Relaxed surfaces of Ti4Ga5Zn (P4/m)

Miller indices refer to the conventional cell with roughly a = 6.2 Å, c = 4.0 Å. A slab's termination, or an adsorbate's site, needn't be the most stable one. Unless it was free, the lattice is the bulk crystal's, which may come from another functional.

A (211) slab (25 Ga, 20 Ti and 5 Zn atoms), relaxed in r2SCAN:
50
Lattice="7.3789 0 0 3.1851 9.1258 0 0 0 23.9995" pbc="T T F"
Zn 7.749 1.657 7.295
Ga 5.222 2.432 7.258
Ga 7.369 4.282 7.275
Ga 2.128 6.04 7.288
Ga 3.306 0.548 7.405
Ga 4.3 7.849 7.364
Ti 2.569 3.291 7.533
Ti 6.907 7.022 7.474
Ti 4.73 5.13 7.619
Ti 9.083 8.8 7.582
Ti 1.575 0.381 9.555
Ga 6.343 1.178 9.736
Ga 1.096 3.036 9.74
Zn 5.846 3.89 9.688
Ga 3.138 4.843 9.726
Ti 7.838 5.694 9.725
Ga 5.303 6.723 9.693
Ga 7.415 8.5 9.737
Ti 3.793 2.167 9.757
Ti 2.713 7.515 9.817
Ga 0.04 0.025 11.949
Ti 6.86 2.781 11.931
Ga 2.137 1.798 12
Ti 1.714 4.581 12.048
Ga 6.39 5.46 12.014
Zn 3.729 6.36 12
Ga 8.448 7.261 11.985
Ti 5.744 8.14 11.951
Ti 4.792 0.814 12.068
Ga 4.234 3.571 12.05
Ti 7.859 1.428 14.242
Ti 4.746 5.206 14.183
Ga 3.177 0.559 14.259
Ga 5.309 2.417 14.263
Ga 7.422 4.221 14.263
Ga 2.155 5.998 14.306
Ti 7 7.027 14.274
Ga 4.321 7.878 14.274
Zn 8.992 8.831 14.311
Ti 2.698 3.214 14.445
Ti 5.754 3.921 16.417
Ti 2.728 7.591 16.38
Ti 1.704 0.304 16.467
Ti 7.931 5.698 16.525
Ga 8.346 3.047 16.594
Ga 3.158 4.872 16.636
Ga 6.431 1.163 16.742
Zn 3.904 1.938 16.705
Ga 5.33 6.681 16.711
Ga 7.468 8.439 16.725

A (130) slab (30 Ga, 24 Ti and 6 Zn atoms), relaxed in r2SCAN:
60
Lattice="3.9336 0 0 0 19.7423 0 0 0 24.7931" pbc="T T F"
Zn 0 1.951 7.443
Ga 1.967 4.134 7.431
Ga 1.967 7.996 7.378
Ti 0 13.825 7.434
Ti 0 17.637 7.411
Ga 1.967 19.511 7.399
Ti 0 5.997 7.52
Ga 1.967 11.889 7.466
Ga 1.967 15.743 7.455
Ti 0 9.968 7.62
Ti 0 0.017 9.277
Ga 1.967 1.947 9.349
Ti 0 3.843 9.342
Ga 1.967 5.905 9.405
Zn 0 7.938 9.393
Ga 1.967 13.828 9.383
Ga 1.967 17.71 9.398
Ga 1.967 9.944 9.462
Ti 0 15.7 9.547
Ti 0 11.962 9.568
Ga 1.967 -0.002 11.299
Ti 0 6.002 11.279
Ti 0 1.915 11.435
Ga 1.967 3.961 11.358
Ti 0 9.757 11.406
Ga 1.967 15.822 11.432
Ti 0 17.853 11.445
Ga 1.967 7.898 11.464
Ga 1.967 11.791 11.466
Zn 0 13.822 11.461
Ga 1.967 2.029 13.327
Ga 1.967 5.922 13.329
Ti 0 15.709 13.349
Zn 0 19.74 13.332
Ti 0 4.063 13.387
Ga 1.967 9.859 13.435
Ti 0 11.905 13.358
Ga 1.967 17.74 13.361
Ti 0 7.818 13.514
Ga 1.967 13.821 13.494
Ti 0 1.857 15.226
Ti 0 17.862 15.246
Ga 1.967 3.876 15.331
Zn 0 5.882 15.4
Ga 1.967 7.915 15.388
Ga 1.967 11.872 15.444
Ga 1.967 15.852 15.395
Ga 1.967 19.734 15.41
Ti 0 9.976 15.451
Ti 0 13.802 15.516
Ti 0 3.851 17.173
Ga 1.967 1.931 17.327
Ti 0 7.822 17.273
Ga 1.967 17.819 17.338
Ga 1.967 5.824 17.415
Ga 1.967 9.685 17.362
Zn 0 11.868 17.35
Ga 1.967 14.051 17.394
Ti 0 15.925 17.382
Ti 0 19.737 17.359

A (120) slab (40 Ga, 32 Ti and 8 Zn atoms), relaxed in r2SCAN:
80
Lattice="3.9336 0 0 0 27.9199 0 0 0 25.8679" pbc="T T F"
Zn 0 23.774 7.435
Ga 1.967 11.995 7.663
Ga 1.967 25.905 7.686
Ti 0 13.787 8.017
Ti 0 27.712 8.003
Ga 1.967 1.785 8.129
Ga 1.967 15.72 8.129
Ti 0 3.695 8.631
Ti 0 17.621 8.614
Ga 1.967 5.623 8.729
Ga 1.967 19.523 8.691
Ti 0 21.446 8.841
Ti 0 7.549 8.967
Ga 1.967 9.447 9.193
Ga 1.967 23.363 9.188
Ti 0 11.334 9.475
Ti 0 25.342 9.547
Ga 1.967 13.395 9.869
Ga 1.967 27.369 9.864
Zn 0 1.449 10.117
Zn 0 15.401 10.138
Ga 1.967 17.378 10.449
Ga 1.967 3.432 10.456
Ti 0 5.408 10.833
Ti 0 19.375 10.79
Ga 1.967 21.235 10.839
Ga 1.967 7.274 10.908
Ti 0 9.116 11.288
Ti 0 23.08 11.272
Ga 1.967 11.148 11.461
Ga 1.967 25.116 11.494
Ti 0 13.193 11.713
Ti 0 27.18 11.717
Ga 1.967 1.122 12.148
Ga 1.967 15.075 12.148
Ti 0 2.976 12.357
Ti 0 16.946 12.358
Ga 1.967 4.982 12.693
Ga 1.967 18.947 12.667
Zn 0 20.94 12.915
Zn 0 6.98 12.953
Ga 1.967 8.973 13.201
Ga 1.967 22.938 13.175
Ti 0 10.974 13.51
Ti 0 24.944 13.511
Ga 1.967 12.845 13.72
Ga 1.967 26.798 13.72
Ti 0 0.74 14.151
Ti 0 14.727 14.155
Ga 1.967 2.804 14.374
Ga 1.967 16.772 14.407
Ti 0 4.839 14.596
Ti 0 18.803 14.58
Ga 1.967 6.685 15.029
Ga 1.967 20.646 14.96
Ti 0 22.512 15.035
Ti 0 8.545 15.078
Ga 1.967 10.541 15.419
Ga 1.967 24.488 15.412
Zn 0 12.519 15.73
Zn 0 26.471 15.751
Ga 1.967 0.551 16.004
Ga 1.967 14.524 15.999
Ti 0 2.578 16.321
Ti 0 16.586 16.393
Ga 1.967 4.557 16.68
Ga 1.967 18.473 16.675
Ti 0 20.371 16.901
Ti 0 6.474 17.027
Ga 1.967 22.297 17.139
Ga 1.967 8.397 17.176
Ti 0 24.225 17.237
Ti 0 10.299 17.254
Ga 1.967 12.2 17.739
Ga 1.967 26.135 17.739
Ti 0 0.208 17.865
Ti 0 14.133 17.851
Ga 1.967 2.015 18.182
Ga 1.967 15.924 18.205
Zn 0 4.146 18.433

A (100) slab (20 Ga, 16 Ti and 4 Zn atoms), relaxed in r2SCAN:
40
Lattice="3.9336 0 0 0 12.4861 0 0 0 27.1861" pbc="T T F"
Zn 0 9.238 7.459
Ga 1.967 1.024 8.014
Ga 1.967 7.276 8.067
Ti 0 5.533 8.596
Ti 0 11.757 8.557
Ga 1.967 3.749 9.141
Ga 1.967 10.014 9.185
Ti 0 1.898 9.677
Ti 0 8.101 9.805
Ga 1.967 6.217 10.501
Ga 1.967 12.472 10.466
Ti 0 4.343 11.168
Ti 0 10.569 11.228
Ga 1.967 2.479 11.59
Ga 1.967 8.738 11.679
Ti 0 0.733 12.354
Ti 0 6.988 12.392
Ga 1.967 5.028 12.947
Ga 1.967 11.28 12.972
Zn 0 3.122 13.553
Zn 0 9.365 13.634
Ga 1.967 1.207 14.214
Ga 1.967 7.458 14.239
Ti 0 5.498 14.795
Ti 0 11.753 14.833
Ga 1.967 3.748 15.507
Ga 1.967 10.007 15.596
Ti 0 1.917 15.958
Ti 0 8.143 16.019
Ga 1.967 0.014 16.721
Ga 1.967 6.269 16.685
Ti 0 4.385 17.381
Ti 0 10.588 17.509
Ga 1.967 2.472 18.001
Ga 1.967 8.738 18.045
Ti 0 0.729 18.629
Ti 0 6.953 18.59
Ga 1.967 5.21 19.119
Ga 1.967 11.462 19.172
Zn 0 3.248 19.727
